Relaxed structures: In0.375Ga0.625As/In0.875Al0.0625Ga0.0625P on In0.375Al0.625As(001)

Each layer is strained to the substrate's lattice, and an alloy is one quasirandom cell.

Bulk In0.875Al0.0625Ga0.0625P, strained in its (001) plane (1 Al, 1 Ga, 14 In and 16 P atoms), relaxed in r2SCAN+rVV10:
32
Lattice="8.235 0 0 0 8.235 0 0 0 11.6707" pbc="T T T"
Al 4.138 4.135 0.698
In 8.218 4.137 0.703
In 4.135 8.216 0.697
In 8.216 8.212 0.7
P 2.163 4.132 2.065
P 6.073 4.117 2.095
P 6.175 0.001 2.187
P 2.058 8.228 2.157
In 2.076 2.083 3.617
In 6.16 2.081 3.624
In 2.075 6.157 3.611
In 6.159 6.155 3.617
P 4.128 2.06 5.135
P 8.225 2.068 5.107
P -0.001 6.166 5.077
P 4.117 6.176 5.105
In 4.139 4.136 6.596
In 8.213 4.135 6.589
In 4.137 8.217 6.6
In 8.212 8.216 6.595
P 2.058 4.117 8.026
P 2.066 0 8.054
P 6.176 4.219 8.117
P 6.163 8.132 8.143
In 2.082 2.075 9.512
In 6.156 2.074 9.51
In 2.079 6.16 9.513
Ga 6.16 6.158 9.513
P 0.001 2.057 10.941
P 4.218 6.076 10.942
P 8.135 6.174 10.854
P 4.119 2.161 11.031

A superlattice of the two layers (2 Al, 24 As, 16 Ga, 30 In and 24 P atoms), relaxed in r2SCAN:
96
Lattice="8.235 0 0 0 8.235 0 0 0 34.9337" pbc="T T T"
Ga 0.005 4.161 0.674
Ga 4.113 4.153 0.694
In 0.005 8.211 0.686
Ga 4.113 8.193 0.703
As 2.057 4.207 2.06
As 6.178 4.205 2.051
As 2.163 8.14 2.17
As 6.072 8.142 2.16
In 2.098 2.092 3.593
In 6.136 2.092 3.588
Ga 2.093 6.136 3.58
Ga 6.141 6.136 3.573
As 8.233 6.17 4.912
As 4.119 6.069 5.031
As 8.233 2.052 5.095
As 4.119 2.165 5.217
Ga 4.118 4.16 6.602
In 8.234 4.159 6.59
In 4.118 8.192 6.599
In 8.234 8.183 6.595
As 2.16 4.139 8.082
As 6.075 4.139 8.083
As 2.058 8.229 8.194
As 6.176 8.229 8.195
Ga 2.092 2.099 9.507
Ga 6.142 2.099 9.508
Ga 2.091 6.151 9.5
Ga 6.143 6.151 9.5
As 0 2.167 10.849
As 0 6.083 10.8
As 4.117 6.177 10.902
As 4.117 2.059 10.953
Ga 4.118 4.152 12.299
Ga 8.234 4.159 12.29
Ga 4.117 8.199 12.315
In 8.234 8.212 12.313
As 2.06 4.205 13.666
As 6.174 4.205 13.668
As 2.166 8.142 13.783
As 6.068 8.142 13.785
In 2.104 2.094 15.208
In 6.13 2.094 15.211
Ga 2.098 6.133 15.194
Ga 6.136 6.133 15.198
As 0.002 6.167 16.519
As 0.001 2.053 16.705
As 4.114 6.048 16.655
As 4.115 2.175 16.844
In 0.001 4.159 18.201
In 0.002 8.18 18.197
In 4.113 8.186 18.199
Al 4.113 4.153 18.253
P 2.148 4.134 19.614
P 6.084 4.142 19.597
P 2.056 8.22 19.687
P 6.177 8.212 19.67
In 2.072 2.075 21.145
In 6.163 2.075 21.108
In 6.162 6.159 21.144
In 2.071 6.16 21.151
P 4.14 2.058 22.642
P 8.214 2.066 22.621
P 4.121 6.176 22.632
P 8.23 6.167 22.61
In 4.143 4.131 24.116
In 8.21 4.13 24.111
In 4.141 8.22 24.119
In 8.209 8.219 24.117
P 2.058 4.114 25.547
P 2.066 0.001 25.571
P 6.177 4.217 25.643
P 6.165 8.133 25.665
In 2.08 2.071 27.034
In 6.159 2.07 27.032
In 2.078 6.162 27.034
Ga 6.165 6.16 27.036
P 8.135 6.177 28.386
P 0.001 2.053 28.469
P 4.121 2.151 28.545
P 4.222 6.084 28.461
Al 4.142 4.131 29.864
In 8.215 4.133 29.9
In 4.14 8.218 29.901
In 8.213 8.215 29.912
P 2.181 4.129 31.227
P 6.055 4.107 31.276
P 6.174 0.012 31.413
P 2.062 8.232 31.364
In 2.101 2.105 32.802
In 2.099 6.137 32.785
In 6.137 6.135 32.802
In 6.136 2.103 32.85
P 0.005 6.069 34.215
P 0.013 2.178 34.281
P 4.113 6.173 34.33
P 4.105 2.059 34.398
